Relaxed surfaces of Ba2AsCl (I41/amd)

Miller indices refer to the conventional cell with roughly a = 6.5 Å, c = 13.4 Å. A slab's termination, or an adsorbate's site, needn't be the most stable one. Unless it was free, the lattice is the bulk crystal's, which may come from another functional.

A (100) slab (8 As, 16 Ba and 8 Cl atoms), relaxed in r2SCAN:
32
Lattice="6.5902 0 0 0 13.4784 0 0 0 25.6853" pbc="T T F"
Ba 3.295 0.232 7.816
Ba 0 3.137 7.816
Cl 0 6.848 7.929
Cl 3.295 10 7.929
As 3.295 3.438 7.968
Ba 3.295 6.555 8.036
Ba 0 10.293 8.036
As 0 13.41 7.968
Cl 3.295 0.009 11.189
Cl 0 3.361 11.189
Ba 3.295 3.501 11.186
As 3.295 6.74 11.181
Ba 0 6.878 11.195
Ba 3.295 9.97 11.195
As 0 10.108 11.181
Ba 0 13.347 11.186
As 0 0 14.504
Ba 3.295 0.139 14.49
Ba 0 3.23 14.49
As 3.295 3.369 14.504
Ba 3.295 6.608 14.499
Cl 0 6.748 14.496
Cl 3.295 10.1 14.496
Ba 0 10.24 14.499
Ba 3.295 3.554 17.649
Ba 0 13.294 17.649
As 3.295 6.671 17.717
As 0 10.177 17.717
Cl 3.295 0.109 17.756
Cl 0 3.26 17.756
Ba 0 6.972 17.869
Ba 3.295 9.876 17.869

A (101) slab (6 As, 12 Ba and 6 Cl atoms), relaxed in r2SCAN:
24
Lattice="6.5902 0 0 -3.2951 7.5016 0 0 0 32.0811" pbc="T T F"
Cl 0 1.819 8.035
Ba 3.295 1.819 8.136
As 3.295 4.549 9.463
Ba 0 4.697 9.508
Ba 3.295 7.483 10.674
As 3.295 0.168 10.814
Ba 3.295 3.037 12.326
Cl 0 3.188 12.384
Cl 3.295 6.205 13.795
Ba 0 6.346 13.873
As 3.295 1.697 15.332
Ba 0 1.846 15.378
Ba 3.295 4.605 16.703
As 0 4.754 16.749
Ba 3.295 0.105 18.209
Cl 0 0.247 18.286
Cl 3.295 3.264 19.697
Ba 0 3.414 19.755
As 0 6.284 21.267
Ba 3.295 6.47 21.407
Ba 3.295 1.755 22.573
As 0 1.902 22.618
Ba 0 4.632 23.945
Cl 3.295 4.632 24.047

A (001) slab (4 As, 8 Ba and 4 Cl atoms), relaxed in r2SCAN:
16
Lattice="6.5902 0 0 0 6.5902 0 0 0 26.2314" pbc="T T F"
Ba 0 0 7.999
As 0 3.295 8.049
Cl 3.295 0 8.18
Ba 3.295 3.295 8.225
Ba 0 3.295 11.225
Cl 0 0 11.268
As 3.295 3.295 11.435
Ba 3.295 0 11.593
Ba 3.295 3.295 14.639
As 3.295 0 14.796
Ba 0 0 15.007
Cl 0 3.295 14.964
Ba 3.295 0 18.006
Cl 3.295 3.295 18.051
As 0 0 18.182
Ba 0 3.295 18.233

A (102) slab (10 As, 20 Ba and 10 Cl atoms), relaxed in r2SCAN:
40
Lattice="6.5902 0 0 0 18.8518 0 0 0 27.5795" pbc="T T F"
Cl 0 4.909 8.05
Ba 3.295 18.831 8.024
As 0 18.654 8.063
Ba 3.295 4.842 8.161
Ba 0 2.291 9.932
As 3.295 2.435 10.196
As 3.295 7.013 10.301
Ba 0 16.66 10.347
Ba 0 7.103 10.396
Ba 0 11.886 10.525
Cl 3.295 11.975 10.485
Cl 3.295 16.683 10.464
Ba 3.295 9.395 12.39
Ba 3.295 4.68 12.528
Cl 0 0.098 12.611
As 0 9.56 12.555
As 0 14.213 12.563
Ba 3.295 0.271 12.675
Cl 0 4.832 12.699
Ba 3.295 14.36 12.681
Cl 3.295 7.214 14.88
Ba 0 11.775 14.905
Ba 0 16.537 14.899
As 3.295 2.486 15.024
Cl 3.295 11.948 14.969
As 3.295 16.685 15.016
Ba 0 7.366 15.052
Ba 0 2.651 15.189
Cl 0 0.071 17.094
Ba 3.295 0.159 17.054
Cl 0 14.215 17.116
Ba 3.295 4.943 17.183
Ba 3.295 14.237 17.233
As 0 5.033 17.278
As 0 9.611 17.383
Ba 3.295 9.755 17.648
Ba 0 7.204 19.418
Cl 3.295 7.137 19.53
As 3.295 12.243 19.516
Ba 0 12.066 19.555
